Relaxed structures from a DFT study of Sb on Ge's site at the 30° Shockley partial in Ge (Fd-3m)

They can include metastable forms and reference structures, such as a clean host or a free molecule. Learned potentials proposed many of the starting structures, and made any amorphous part.

The defect in the dipole's cell (Ge575Sb, charge +1), relaxed in r2SCAN:
576
Lattice="21.4749 -19.7064 0.976 20.3655 19.7064 -0.8394 0 0 16.0607" pbc="T T T"
Ge 12.515 9.42 -0.335
Ge 28.77 10.255 -0.281
Ge 17.224 6.143 -0.162
Ge 26.49 6.964 -0.188
Ge 26.471 9.414 -0.198
Ge 14.856 10.229 -0.213
Ge 14.886 12.697 -0.185
Ge 21.937 2.859 -0.052
Ge 17.277 3.686 -0.094
Ge 24.239 3.686 -0.078
Ge 24.185 6.14 -0.136
Ge 19.545 6.957 -0.134
Ge 19.527 9.415 -0.149
Ge 21.846 10.233 -0.145
Ge 21.855 12.691 -0.115
Ge 17.224 13.512 -0.124
Ge 24.169 13.512 -0.143
Ge 24.207 15.969 -0.077
Ge 17.288 15.973 -0.043
Ge 19.627 16.806 -0.022
Ge 19.741 -0.418 0.087
Ge 15.198 0.405 0.073
Ge 22.038 0.404 0.065
Ge 12.934 -0.429 0.153
Ge 12.969 -2.9 0.286
Ge 26.88 -2.87 0.274
Ge 29.325 -6.954 0.429
Ge 10.747 -6.301 0.459
Ge 31.662 -6.102 0.531
Ge 10.741 -3.895 0.458
Ge 31.669 -3.606 0.483
Ge 8.41 -7.02 0.583
Ge 6.143 -2.895 0.701
Ge 34.042 -2.841 0.881
Ge 6.205 -0.41 0.876
Ge 3.949 0.428 0.975
Ge 41.307 -0.429 1.111
Ge 39.027 0.418 1.178
Ge 4.235 2.886 1.202
Ge 6.604 3.687 1.282
Ge 34.261 -0.393 1.353
Ge 6.649 6.154 1.369
Ge 34.567 3.776 1.499
Ge 34.588 6.214 1.541
Ge 8.998 6.938 1.581
Ge 11.347 10.265 1.643
Ge 32.265 3.003 1.732
Ge 13.712 6.135 1.748
Ge 29.95 7.024 1.681
Ge 29.942 9.46 1.698
Ge 9.6 -0.654 1.792
Ge 11.434 2.81 1.753
Ge 13.754 3.67 1.832
Ge 27.662 6.161 1.808
Ge 16.041 6.956 1.829
Ge 16.032 9.419 1.809
Ge 25.313 10.228 1.819
Ge 25.314 12.677 1.844
Ge 18.455 2.861 1.939
Ge 25.409 2.866 1.93
Ge 20.767 3.68 1.944
Ge 27.7 3.707 1.871
Ge 20.711 6.136 1.884
Ge 23.023 6.955 1.873
Ge 23.002 9.409 1.859
Ge 18.36 10.234 1.856
Ge 18.379 12.695 1.887
Ge 20.704 13.515 1.903
Ge 30.09 -0.398 2.037
Ge 25.534 0.411 2.029
Ge 20.758 15.973 1.978
Ge 23.08 16.805 1.956
Ge 16.284 -0.42 2.134
Ge 23.239 -0.42 2.065
Ge 11.748 0.383 2.133
Ge 18.582 0.407 2.092
Ge 18.773 -16.815 2.194
Ge 21.094 -15.984 2.172
Ge 21.142 -13.526 2.248
Ge 21.063 -3.692 2.21
Ge 16.42 -2.875 2.226
Ge 23.374 -2.874 2.216
Ge 16.53 -12.683 2.306
Ge 23.468 -12.708 2.264
Ge 16.527 -10.234 2.332
Ge 23.481 -10.247 2.296
Ge 18.838 -9.418 2.293
Ge 25.81 -9.435 2.345
Ge 18.812 -6.964 2.28
Ge 25.795 -6.971 2.325
Ge 14.173 -6.164 2.347
Ge 21.124 -6.147 2.269
Ge 14.127 -3.71 2.292
Ge 28.078 -3.686 2.324
Ge 28.124 -6.151 2.407
Ge 9.582 -3.01 2.432
Ge 30.398 -2.827 2.407
Ge 32.24 0.643 2.36
Ge 30.493 -10.282 2.512
Ge 11.896 -9.456 2.457
Ge 11.882 -7.018 2.48
Ge 32.845 -6.955 2.575
Ge 7.255 -6.217 2.611
Ge 7.277 -3.778 2.654
Ge 35.194 -6.169 2.783
Ge 7.579 0.375 2.801
Ge 35.243 -3.702 2.871
Ge 37.612 -2.898 2.946
Ge 2.838 -0.428 2.977
Ge 0.557 0.416 3.038
Ge 37.9 -0.44 3.17
Ge 35.644 0.402 3.268
Ge 7.802 2.823 3.271
Ge 35.704 2.887 3.448
Ge 10.176 6.08 3.625
Ge 33.43 7.017 3.567
Ge 10.173 3.583 3.686
Ge 31.095 3.891 3.698
Ge 31.092 6.298 3.693
Ge 12.511 6.936 3.727
Ge 12.516 9.421 3.681
Ge 28.785 10.243 3.735
Ge 26.5 6.971 3.824
Ge 26.476 9.422 3.816
Ge 14.853 10.237 3.803
Ge 14.877 12.708 3.83
Ge 14.948 2.854 3.885
Ge 28.867 2.892 3.869
Ge 17.27 3.678 3.925
Ge 24.246 3.685 3.935
Ge 17.218 6.137 3.855
Ge 24.196 6.14 3.878
Ge 19.54 6.955 3.882
Ge 19.526 9.414 3.865
Ge 21.846 10.233 3.869
Ge 21.862 12.692 3.897
Ge 17.217 13.515 3.898
Ge 24.18 13.513 3.869
Ge 24.229 15.972 3.933
Ge 28.898 0.422 4.008
Ge 21.944 2.861 3.962
Ge 17.273 15.976 3.978
Ge 19.611 16.806 3.999
Ge 19.787 -0.415 4.09
Ge 26.634 -0.417 4.082
Ge 15.072 0.402 4.122
Ge 22.083 0.407 4.068
Ge 22.226 -16.818 4.171
Ge 17.641 -15.978 4.225
Ge 24.564 -15.987 4.195
Ge 17.591 -3.695 4.233
Ge 24.555 -3.698 4.248
Ge 19.893 -2.87 4.206
Ge 12.765 -0.455 4.232
Ge 17.675 -13.521 4.293
Ge 24.622 -13.526 4.275
Ge 19.99 -12.701 4.265
Ge 26.961 -12.716 4.342
Ge 19.994 -10.242 4.296
Ge 15.368 -9.42 4.35
Ge 22.314 -9.427 4.3
Ge 15.345 -6.97 4.342
Ge 22.291 -6.969 4.286
Ge 24.612 -6.156 4.315
Ge 17.65 -6.149 4.288
Ge 12.971 -2.902 4.309
Ge 26.869 -2.865 4.289
Ge 13.069 -10.26 4.432
Ge 26.986 -10.246 4.367
Ge 29.333 -6.951 4.441
Ge 29.325 -9.435 4.49
Ge 10.7 -6.171 4.484
Ge 31.672 -6.099 4.54
Ge 10.683 -3.709 4.491
Ge 31.687 -3.605 4.478
Ge 8.406 -7.017 4.601
Ge 6.187 -2.925 4.707
Ge 6.404 -0.459 4.823
Ge 34.077 -2.859 4.874
Ge 4.104 0.407 4.939
Ge 32.312 0.638 4.928
Ge 34.451 -0.425 5.246
Ge 41.237 -0.429 5.168
Ge 38.953 0.415 5.238
Ge 4.258 2.876 5.206
Ge 6.619 3.679 5.277
Ge 6.659 6.149 5.373
Ge 34.588 3.781 5.474
Ge 34.595 6.218 5.547
Ge 32.295 2.992 5.598
Ge 9.003 6.938 5.591
Ge 29.948 7.025 5.736
Ge 29.942 9.46 5.737
Ge 11.346 10.268 5.657
Ge 11.403 2.792 5.783
Ge 13.701 6.123 5.768
Ge 27.658 6.161 5.828
Ge 16.034 6.948 5.845
Ge 16.029 9.413 5.82
Ge 25.311 10.225 5.835
Ge 30.266 -0.369 5.927
Ge 13.736 3.652 5.853
Ge 27.697 3.708 5.869
Ge 20.713 6.137 5.896
Ge 23.025 6.955 5.884
Ge 23.001 9.408 5.873
Ge 18.359 10.229 5.87
Ge 18.383 12.69 5.897
Ge 25.308 12.674 5.866
Ge 20.709 13.514 5.914
Ge 18.46 2.862 5.951
Ge 25.407 2.868 5.951
Ge 20.77 3.682 5.956
Ge 20.766 15.973 5.983
Ge 23.091 16.807 5.962
Ge 16.32 -0.421 6.1
Ge 23.216 -0.42 6.109
Ge 18.609 0.409 6.074
Ge 25.504 0.412 6.081
Ge 18.761 -16.817 6.214
Ge 21.085 -15.983 6.193
Ge 21.061 -3.692 6.228
Ge 16.424 -2.877 6.232
Ge 23.371 -2.874 6.233
Ge 21.137 -13.524 6.266
Ge 16.535 -12.68 6.314
Ge 23.463 -12.702 6.282
Ge 16.528 -10.231 6.346
Ge 23.482 -10.241 6.312
Ge 18.839 -9.417 6.309
Ge 18.81 -6.964 6.299
Ge 25.804 -6.961 6.338
Ge 21.122 -6.148 6.287
Ge 14.133 -3.713 6.313
Ge 28.099 -3.665 6.33
Ge 11.574 0.357 6.256
Ge 11.896 -9.46 6.443
Ge 25.813 -9.427 6.362
Ge 11.886 -7.024 6.442
Ge 14.178 -6.167 6.354
Ge 28.137 -6.137 6.416
Ge 30.433 -2.805 6.399
Ge 30.494 -10.282 6.526
Ge 32.84 -6.952 6.591
Ge 7.247 -6.221 6.633
Ge 9.549 -2.999 6.582
Ge 7.255 -3.786 6.704
Ge 35.186 -6.165 6.807
Ge 35.233 -3.695 6.897
Ge 2.907 -0.425 6.932
Ge 7.393 0.413 6.926
Ge 37.593 -2.89 6.971
Ge 0.623 0.417 7.003
Ge 37.761 -0.422 7.23
Ge 9.53 -0.647 7.258
Ge 35.465 0.451 7.333
Ge 7.766 2.846 7.305
Ge 35.665 2.917 7.464
Ge 10.167 6.084 7.644
Ge 33.434 7.018 7.576
Ge 10.154 3.59 7.708
Ge 31.146 3.717 7.675
Ge 31.138 6.177 7.692
Ge 12.505 6.937 7.743
Ge 12.515 9.421 7.694
Ge 28.769 10.258 7.748
Ge 26.49 6.964 7.84
Ge 26.471 9.413 7.832
Ge 14.856 10.23 7.815
Ge 14.886 12.698 7.836
Ge 29.055 0.448 7.938
Ge 14.963 2.853 7.897
Ge 28.863 2.896 7.872
Ge 17.277 3.686 7.937
Ge 24.239 3.687 7.949
Ge 17.224 6.144 7.869
Ge 24.185 6.14 7.895
Ge 19.545 6.958 7.897
Ge 19.527 9.416 7.882
Ge 21.846 10.233 7.885
Ge 21.855 12.691 7.916
Ge 17.224 13.512 7.905
Ge 24.169 13.513 7.888
Ge 21.937 2.859 7.978
Ge 17.288 15.973 7.981
Ge 24.207 15.969 7.954
Ge 19.627 16.806 8.006
Ge 19.739 -0.418 8.117
Ge 26.751 -0.415 8.057
Ge 15.197 0.405 8.104
Ge 22.036 0.404 8.093
Ge 22.24 -16.818 8.177
Ge 17.623 -15.98 8.242
Ge 24.577 -15.989 8.199
Ge 19.885 -2.872 8.222
Ge 12.934 -0.429 8.184
Ge 17.666 -13.521 8.309
Ge 24.628 -13.528 8.282
Ge 19.984 -12.702 8.282
Ge 19.995 -10.243 8.312
Ge 22.316 -9.425 8.316
Ge 22.296 -6.966 8.3
Ge 24.62 -6.151 8.328
Ge 17.639 -6.148 8.305
Ge 17.583 -3.693 8.25
Ge 24.561 -3.691 8.259
Ge 12.969 -2.9 8.317
Ge 26.884 -2.866 8.296
Ge 26.969 -12.723 8.351
Ge 26.988 -10.251 8.379
Ge 13.052 -10.242 8.447
Ge 15.363 -9.426 8.365
Ge 15.334 -6.976 8.359
Ge 29.325 -9.436 8.503
Ge 29.328 -6.951 8.456
Ge 10.747 -6.301 8.49
Ge 10.741 -3.895 8.489
Ge 31.668 -3.601 8.491
Ge 8.41 -7.019 8.614
Ge 31.664 -6.097 8.557
Ge 6.143 -2.895 8.732
Ge 34.044 -2.854 8.904
Ge 6.205 -0.41 8.908
Ge 3.95 0.428 9.006
Ge 41.309 -0.428 9.136
Ge 39.029 0.418 9.189
Ge 4.235 2.886 9.233
Ge 34.298 -0.407 9.347
Ge 6.604 3.687 9.312
Ge 6.649 6.154 9.399
Ge 34.575 3.78 9.515
Ge 34.59 6.218 9.565
Ge 8.998 6.939 9.611
Ge 32.263 3.036 9.73
Ge 29.952 7.021 9.695
Ge 29.942 9.458 9.724
Ge 11.347 10.266 9.672
Ge 9.6 -0.654 9.824
Ge 11.434 2.81 9.784
Ge 13.712 6.136 9.778
Ge 27.663 6.159 9.836
Ge 16.031 9.42 9.838
Ge 25.313 10.227 9.849
Ge 13.754 3.67 9.863
Ge 27.703 3.704 9.887
Ge 20.711 6.136 9.914
Ge 16.041 6.957 9.859
Ge 23.024 6.955 9.903
Ge 23.002 9.409 9.89
Ge 18.36 10.235 9.886
Ge 18.378 12.696 9.917
Ge 25.314 12.677 9.875
Ge 20.704 13.516 9.933
Ge 30.068 -0.411 10.033
Ge 25.537 0.411 10.04
Ge 18.455 2.862 9.969
Ge 25.411 2.867 9.957
Ge 20.767 3.681 9.974
Ge 20.757 15.974 10.007
Ge 23.079 16.806 9.987
Ge 23.24 -0.42 10.089
Ge 18.583 0.408 10.123
Ge 18.772 -16.815 10.218
Ge 21.094 -15.984 10.201
Ge 21.063 -3.692 10.24
Ge 23.375 -2.874 10.243
Ge 16.284 -0.42 10.165
Ge 11.748 0.383 10.164
Ge 32.234 0.646 10.21
Ge 21.142 -13.526 10.276
Ge 16.532 -12.682 10.334
Ge 23.468 -12.708 10.294
Ge 23.481 -10.247 10.326
Ge 18.839 -9.417 10.322
Ge 18.812 -6.964 10.309
Ge 21.125 -6.147 10.298
Ge 14.127 -3.71 10.322
Ge 28.077 -3.686 10.349
Ge 16.42 -2.875 10.256
Ge 16.527 -10.233 10.361
Ge 25.811 -9.434 10.375
Ge 25.796 -6.971 10.354
Ge 14.173 -6.164 10.376
Ge 28.126 -6.151 10.435
Ge 30.402 -2.833 10.424
Ge 30.493 -10.281 10.541
Ge 11.896 -9.457 10.485
Ge 11.882 -7.019 10.51
Ge 9.582 -3.01 10.463
Ge 32.845 -6.954 10.601
Ge 7.255 -6.216 10.642
Ge 7.277 -3.778 10.685
Ge 35.197 -6.179 10.81
Ge 7.579 0.375 10.832
Ge 35.252 -3.715 10.888
Ge 37.617 -2.9 10.974
Ge 2.836 -0.428 11.007
Ge 0.553 0.416 11.066
Ge 37.918 -0.441 11.188
Ge 35.665 0.412 11.267
Ge 7.802 2.823 11.302
Ge 35.705 2.896 11.471
Ge 33.433 7.017 11.594
Ge 10.173 3.583 11.717
Ge 31.081 3.902 11.702
Ge 10.176 6.08 11.655
Ge 31.09 6.311 11.715
Ge 12.516 9.421 11.711
Ge 12.511 6.936 11.757
Ge 26.477 9.42 11.846
Ge 14.854 10.236 11.833
Ge 28.787 10.239 11.763
Ge 14.948 2.854 11.915
Ge 28.857 2.897 11.899
Ge 17.217 6.138 11.885
Ge 24.196 6.14 11.908
Ge 19.54 6.955 11.913
Ge 26.501 6.97 11.852
Ge 19.525 9.414 11.896
Ge 21.845 10.234 11.9
Ge 14.878 12.707 11.862
Ge 21.861 12.692 11.928
Ge 17.217 13.515 11.929
Ge 24.179 13.513 11.9
Ge 28.873 0.424 12.005
Ge 21.945 2.861 11.991
Ge 17.27 3.678 11.955
Ge 24.247 3.684 11.962
Ge 17.273 15.976 12.011
Ge 24.228 15.972 11.964
Ge 19.61 16.806 12.03
Ge 19.789 -0.415 12.119
Ge 26.613 -0.423 12.102
Ge 22.087 0.407 12.096
Ge 22.224 -16.818 12.2
Ge 24.564 -15.987 12.225
Ge 19.894 -2.87 12.236
Ge 15.072 0.401 12.152
Ge 17.646 -15.977 12.253
Ge 17.675 -13.519 12.321
Ge 24.621 -13.526 12.305
Ge 19.992 -12.701 12.294
Ge 19.994 -10.242 12.326
Ge 22.314 -9.428 12.33
Ge 22.289 -6.97 12.316
Ge 24.611 -6.158 12.345
Ge 17.651 -6.148 12.318
Ge 17.592 -3.695 12.263
Ge 24.55 -3.7 12.276
Ge 12.971 -2.903 12.339
Ge 26.866 -2.87 12.315
Ge 12.765 -0.455 12.262
Ge 26.961 -12.716 12.372
Ge 26.985 -10.246 12.397
Ge 15.369 -9.419 12.379
Ge 15.345 -6.969 12.372
Ge 13.069 -10.258 12.461
Ge 29.326 -9.436 12.52
Ge 29.332 -6.952 12.47
Ge 10.7 -6.172 12.514
Ge 10.683 -3.71 12.521
Ge 31.683 -3.605 12.503
Ge 8.407 -7.02 12.631
Ge 31.675 -6.103 12.571
Ge 6.186 -2.926 12.738
Ge 34.09 -2.907 12.907
Ge 6.402 -0.459 12.853
Ge 4.101 0.407 12.97
Sb 32.31 0.616 12.959
Ge 41.233 -0.428 13.199
Ge 4.257 2.876 13.236
Ge 34.62 -0.5 13.288
Ge 38.948 0.416 13.271
Ge 6.618 3.678 13.307
Ge 6.658 6.148 13.403
Ge 34.621 3.801 13.511
Ge 34.602 6.237 13.58
Ge 9.003 6.937 13.621
Ge 32.291 3.143 13.658
Ge 11.346 10.266 13.688
Ge 11.403 2.792 13.814
Ge 13.701 6.123 13.798
Ge 29.949 7.022 13.769
Ge 29.942 9.459 13.767
Ge 13.736 3.652 13.883
Ge 27.692 3.71 13.903
Ge 20.714 6.137 13.926
Ge 27.657 6.163 13.859
Ge 16.033 6.948 13.876
Ge 23.026 6.954 13.914
Ge 16.029 9.413 13.852
Ge 23.001 9.408 13.903
Ge 18.359 10.229 13.9
Ge 25.311 10.224 13.865
Ge 18.383 12.69 13.929
Ge 25.308 12.673 13.896
Ge 20.709 13.514 13.944
Ge 30.095 -0.442 13.997
Ge 18.46 2.862 13.981
Ge 25.403 2.867 13.982
Ge 20.77 3.681 13.986
Ge 20.765 15.973 14.015
Ge 23.089 16.807 13.992
Ge 16.322 -0.421 14.13
Ge 23.216 -0.421 14.14
Ge 18.611 0.409 14.104
Ge 25.505 0.412 14.114
Ge 18.76 -16.817 14.246
Ge 21.085 -15.984 14.224
Ge 21.136 -13.525 14.296
Ge 16.544 -12.673 14.345
Ge 23.462 -12.704 14.312
Ge 23.479 -10.243 14.342
Ge 18.842 -9.415 14.34
Ge 18.81 -6.962 14.33
Ge 21.123 -6.147 14.317
Ge 14.134 -3.713 14.343
Ge 21.06 -3.692 14.258
Ge 16.425 -2.877 14.262
Ge 23.37 -2.875 14.263
Ge 11.574 0.357 14.286
Ge 16.53 -10.226 14.377
Ge 25.81 -9.432 14.392
Ge 25.797 -6.968 14.369
Ge 14.178 -6.167 14.385
Ge 28.13 -6.151 14.447
Ge 28.078 -3.683 14.363
Ge 30.423 -2.858 14.444
Ge 11.897 -9.461 14.473
Ge 11.886 -7.025 14.473
Ge 30.494 -10.283 14.556
Ge 32.839 -6.954 14.626
Ge 9.549 -3 14.612
Ge 7.247 -6.223 14.663
Ge 7.255 -3.787 14.733
Ge 35.187 -6.175 14.844
Ge 35.236 -3.708 14.948
Ge 37.594 -2.892 15.006
Ge 2.903 -0.425 14.963
Ge 0.618 0.417 15.036
Ge 7.393 0.413 14.956
Ge 9.529 -0.647 15.287
Ge 37.769 -0.422 15.276
Ge 7.765 2.846 15.336
Ge 35.475 0.455 15.419
Ge 35.668 2.924 15.512
Ge 33.435 7.02 15.615
Ge 10.154 3.59 15.738
Ge 10.167 6.084 15.675
Ge 31.135 6.189 15.736
Ge 31.132 3.729 15.766
Ge 12.505 6.936 15.774
Ge 14.963 2.853 15.927
Ge 28.85 2.902 15.911
Ge 29.028 0.456 16.035
Ge 26.732 -0.419 16.102
Ge 22.239 -16.818 16.209
Ge 24.576 -15.99 16.229
Ge 17.628 -15.979 16.276
Ge 17.666 -13.519 16.342
Ge 24.627 -13.529 16.313
Ge 19.985 -12.702 16.313
Ge 19.995 -10.243 16.343
Ge 22.315 -9.426 16.347
Ge 22.295 -6.967 16.331
Ge 17.639 -6.148 16.336
Ge 17.583 -3.693 16.281
Ge 24.558 -3.693 16.291
Ge 19.886 -2.872 16.253
Ge 26.968 -12.725 16.382
Ge 26.986 -10.253 16.411
Ge 15.363 -9.425 16.397
Ge 15.334 -6.975 16.39
Ge 24.618 -6.153 16.36
Ge 13.052 -10.239 16.479
Ge 29.324 -9.438 16.534
